Relaxed structures: Sr(111) on Ti2N(101) (anti-rutile structure)

The metal film is strained to fit the substrate, and the learned potential PET-MAD placed it. DFT then relaxed the substrate's upper half and the film's two nearest planes, with the rest of the film rigid.

The interface (32 N, 28 Sr and 64 Ti atoms), relaxed in r2SCAN+rVV10:
124
Lattice="-5.7764 9.8499 0 -5.7764 -9.8499 0 0 0 32.8697" pbc="T T F"
Ti -4.244 -6.443 5.503
Ti -7.138 -5.875 5.5
Ti -10.02 -1.518 5.503
Ti -4.244 -1.518 5.503
Ti -1.361 -0.95 5.5
Ti -7.138 -0.95 5.5
Ti -4.244 3.407 5.503
Ti -7.138 3.975 5.5
N -5.99 -7.443 5.941
N -3.103 -4.868 5.941
N -5.99 -2.518 5.941
N -8.88 0.056 5.941
N -3.103 0.056 5.941
N -5.99 2.407 5.941
N -3.103 4.981 5.941
N -5.99 7.332 5.941
Ti -4.846 -4.019 6.745
Ti -7.734 -3.369 6.743
Ti -10.623 0.906 6.745
Ti -4.846 0.906 6.745
Ti -7.734 1.555 6.743
Ti -1.957 1.555 6.743
Ti -4.846 5.831 6.745
Ti -7.734 6.48 6.743
Ti -5.91 -6.412 7.863
Ti -5.91 -1.487 7.863
Ti -8.798 -0.977 7.863
Ti -3.022 -0.977 7.863
Ti -5.91 3.438 7.863
Ti -8.798 3.948 7.863
Ti -3.022 3.948 7.863
Ti -5.91 8.363 7.863
N -4.722 -4.918 8.602
N -7.61 -2.47 8.602
N -1.834 -2.47 8.602
N -10.498 0.007 8.602
N -4.722 0.007 8.602
N -7.61 2.455 8.602
N -1.834 2.455 8.602
N -4.722 4.932 8.602
Ti -6.374 -3.924 9.362
Ti -9.263 -3.463 9.362
Ti -3.486 -3.463 9.362
Ti -6.374 1.001 9.362
Ti -0.598 1.001 9.362
Ti -9.263 1.461 9.362
Ti -3.486 1.462 9.362
Ti -6.374 5.926 9.362
Ti -7.532 -6.412 10.416
Ti -4.637 -5.906 10.431
Ti -7.534 -1.475 10.425
Ti -1.755 -1.486 10.428
Ti -10.419 -0.98 10.423
Ti -4.646 -0.98 10.434
Ti -7.535 3.447 10.435
Ti -4.647 3.945 10.43
N -6.304 -4.922 11.151
N -9.19 -2.451 11.17
N -3.42 -2.459 11.177
N -6.313 0.004 11.175
N -0.519 -0.006 11.169
N -9.19 2.483 11.199
N -3.42 2.455 11.158
N -6.307 4.915 11.19
Ti -5.113 -8.341 11.918
Ti -8.011 -3.97 11.884
Ti -5.132 -3.408 11.917
Ti -2.237 0.934 11.895
Ti -8.006 0.984 11.922
Ti -5.132 1.505 11.92
Ti -8.012 5.886 11.925
Ti -5.119 6.428 11.899
Ti -6.201 -5.845 12.967
Ti -9.064 -1.561 13.033
Ti -3.319 -1.554 13.04
Ti -6.227 -0.913 13.023
Ti -3.287 3.321 13.007
Ti -6.164 8.94 13.024
Ti -9.097 3.4 13.092
Ti -6.188 4.018 13.074
N -7.928 -5.048 13.807
N -5.107 -2.4 13.846
N -2.139 -0.094 13.829
N -7.963 -0.039 13.849
N -5.088 -7.307 13.851
N -5.026 2.514 13.864
N -7.936 4.904 13.864
N -5 7.453 13.852
Ti -1.026 1.52 14.216
Ti -3.908 5.783 14.2
Ti -3.863 -3.902 14.306
Ti -6.811 -3.481 14.278
Ti -3.861 0.917 14.252
Ti -9.687 0.97 14.318
Ti -6.745 1.477 14.339
Ti -6.723 6.476 14.261
Sr -5.727 -6.114 16.36
Sr -5.227 -1.486 16.422
Sr -4.095 3.138 16.443
Sr -9.651 -2.238 16.537
Sr -1.497 -0.608 16.465
Sr -7.56 4.771 16.661
Sr -8.324 1.199 17.469
Sr -6.905 -3.443 19.851
Sr -1.779 2.09 20.072
Sr -2.695 -2.179 20.169
Sr -5.166 4.947 20.183
Sr -5.792 0.746 20.264
Sr -10.173 -0.701 20.386
Sr -9.324 3.602 20.417
Sr -5.173 -8.154 23.698
Sr -4.348 -3.932 23.698
Sr -7.648 -1.118 23.698
Sr -3.522 0.289 23.698
Sr -6.823 3.103 23.698
Sr -2.697 4.511 23.698
Sr -5.998 7.325 23.698
Sr -5.998 -5.808 27.2
Sr -9.299 -2.994 27.2
Sr -5.173 -1.587 27.2
Sr -1.047 -0.18 27.2
Sr -8.474 1.227 27.2
Sr -4.348 2.634 27.2
Sr -7.649 5.449 27.2

The strained film alone (28 Sr atoms), relaxed in r2SCAN+rVV10:
28
Lattice="-5.7764 9.8499 0 -5.7764 -9.8499 0 0 0 32.8697" pbc="T T F"
Sr -5.959 -5.808 16.838
Sr -9.205 -3.052 16.802
Sr -5.086 -1.613 16.82
Sr -0.963 -0.251 16.842
Sr -8.466 1.172 16.815
Sr -4.273 2.597 16.818
Sr -7.568 5.355 16.816
Sr -6.801 -3.49 20.224
Sr -2.687 -2.098 20.234
Sr -10.115 -0.683 20.224
Sr -5.994 0.732 20.214
Sr -1.855 2.128 20.226
Sr -9.286 3.545 20.228
Sr -5.149 4.943 20.231
Sr -5.173 -8.154 23.698
Sr -4.348 -3.932 23.698
Sr -7.648 -1.118 23.698
Sr -3.522 0.289 23.698
Sr -6.823 3.103 23.698
Sr -2.697 4.511 23.698
Sr -5.998 7.325 23.698
Sr -5.998 -5.808 27.2
Sr -9.299 -2.994 27.2
Sr -5.173 -1.587 27.2
Sr -1.047 -0.18 27.2
Sr -8.474 1.227 27.2
Sr -4.348 2.634 27.2
Sr -7.649 5.449 27.2

The substrate's slab alone (32 N and 64 Ti atoms), relaxed in r2SCAN+rVV10:
96
Lattice="-5.7764 9.8499 0 -5.7764 -9.8499 0 0 0 32.8697" pbc="T T F"
Ti -4.244 -6.443 5.503
Ti -7.138 -5.875 5.5
Ti -10.02 -1.518 5.503
Ti -4.244 -1.518 5.503
Ti -1.361 -0.95 5.5
Ti -7.138 -0.95 5.5
Ti -4.244 3.407 5.503
Ti -7.138 3.975 5.5
N -5.99 -7.443 5.941
N -3.103 -4.868 5.941
N -5.99 -2.518 5.941
N -8.88 0.056 5.941
N -3.103 0.056 5.941
N -5.99 2.407 5.941
N -3.103 4.981 5.941
N -5.99 7.332 5.941
Ti -4.846 -4.019 6.745
Ti -7.734 -3.369 6.743
Ti -10.623 0.906 6.745
Ti -4.846 0.906 6.745
Ti -7.734 1.555 6.743
Ti -1.957 1.555 6.743
Ti -4.846 5.831 6.745
Ti -7.734 6.48 6.743
Ti -5.91 -6.412 7.863
Ti -5.91 -1.487 7.863
Ti -8.798 -0.977 7.863
Ti -3.022 -0.977 7.863
Ti -5.91 3.438 7.863
Ti -8.798 3.948 7.863
Ti -3.022 3.948 7.863
Ti -5.91 8.363 7.863
N -4.722 -4.918 8.602
N -7.61 -2.47 8.602
N -1.834 -2.47 8.602
N -10.498 0.007 8.602
N -4.722 0.007 8.602
N -7.61 2.455 8.602
N -1.834 2.455 8.602
N -4.722 4.932 8.602
Ti -6.374 -3.924 9.362
Ti -9.263 -3.463 9.362
Ti -3.486 -3.463 9.362
Ti -6.374 1.001 9.362
Ti -0.598 1.001 9.362
Ti -9.263 1.461 9.362
Ti -3.486 1.462 9.362
Ti -6.374 5.926 9.362
Ti -7.529 -6.407 10.425
Ti -4.641 -5.908 10.425
Ti -7.529 -1.482 10.425
Ti -1.753 -1.482 10.425
Ti -10.418 -0.983 10.425
Ti -4.641 -0.983 10.425
Ti -7.529 3.443 10.425
Ti -4.641 3.942 10.425
N -6.311 -4.931 11.172
N -9.198 -2.458 11.173
N -3.422 -2.458 11.173
N -6.311 -0.006 11.172
N -0.534 -0.006 11.172
N -9.199 2.467 11.173
N -3.422 2.467 11.173
N -6.311 4.919 11.172
Ti -5.138 -8.346 11.902
Ti -8.026 -3.968 11.902
Ti -5.138 -3.421 11.902
Ti -8.026 0.957 11.902
Ti -2.249 0.957 11.902
Ti -5.138 1.504 11.902
Ti -8.026 5.882 11.902
Ti -5.138 6.429 11.902
Ti -6.176 -5.816 13.037
Ti -9.064 -1.573 13.038
Ti -3.288 -1.573 13.038
Ti -6.176 -0.891 13.037
Ti -9.064 3.352 13.038
Ti -3.288 3.352 13.038
Ti -6.176 4.034 13.037
Ti -6.176 8.958 13.037
N -5.045 -7.329 13.835
N -7.933 -4.986 13.835
N -5.045 -2.404 13.835
N -7.933 -0.061 13.835
N -2.157 -0.061 13.835
N -5.045 2.521 13.835
N -7.933 4.864 13.835
N -5.045 7.446 13.835
Ti -3.92 -3.995 14.258
Ti -6.811 -3.393 14.256
Ti -9.696 0.93 14.258
Ti -3.92 0.93 14.258
Ti -6.811 1.532 14.256
Ti -1.034 1.532 14.256
Ti -3.92 5.855 14.258
Ti -6.811 6.457 14.256

The strained film alone (28 Sr atoms), relaxed in r2SCAN+rVV10:
28
Lattice="-5.7764 9.8499 0 -5.7764 -9.8499 0 0 0 32.8697" pbc="T T F"
Sr -6.036 -5.903 16.415
Sr -9.336 -3.089 16.415
Sr -5.21 -1.682 16.415
Sr -1.084 -0.275 16.415
Sr -8.511 1.132 16.415
Sr -4.385 2.54 16.415
Sr -7.686 5.354 16.415
Sr -6.887 -3.568 19.878
Sr -2.761 -2.161 19.878
Sr -10.187 -0.753 19.878
Sr -6.061 0.654 19.878
Sr -1.935 2.061 19.878
Sr -9.362 3.468 19.878
Sr -5.236 4.875 19.878
Sr -5.242 -8.246 23.369
Sr -4.417 -4.024 23.369
Sr -7.718 -1.21 23.369
Sr -3.592 0.197 23.369
Sr -6.893 3.011 23.369
Sr -2.767 4.418 23.369
Sr -6.068 7.233 23.369
Sr -6.068 -5.901 26.871
Sr -9.369 -3.086 26.871
Sr -5.243 -1.679 26.871
Sr -1.117 -0.272 26.871
Sr -8.543 1.135 26.871
Sr -4.417 2.542 26.871
Sr -7.718 5.356 26.871
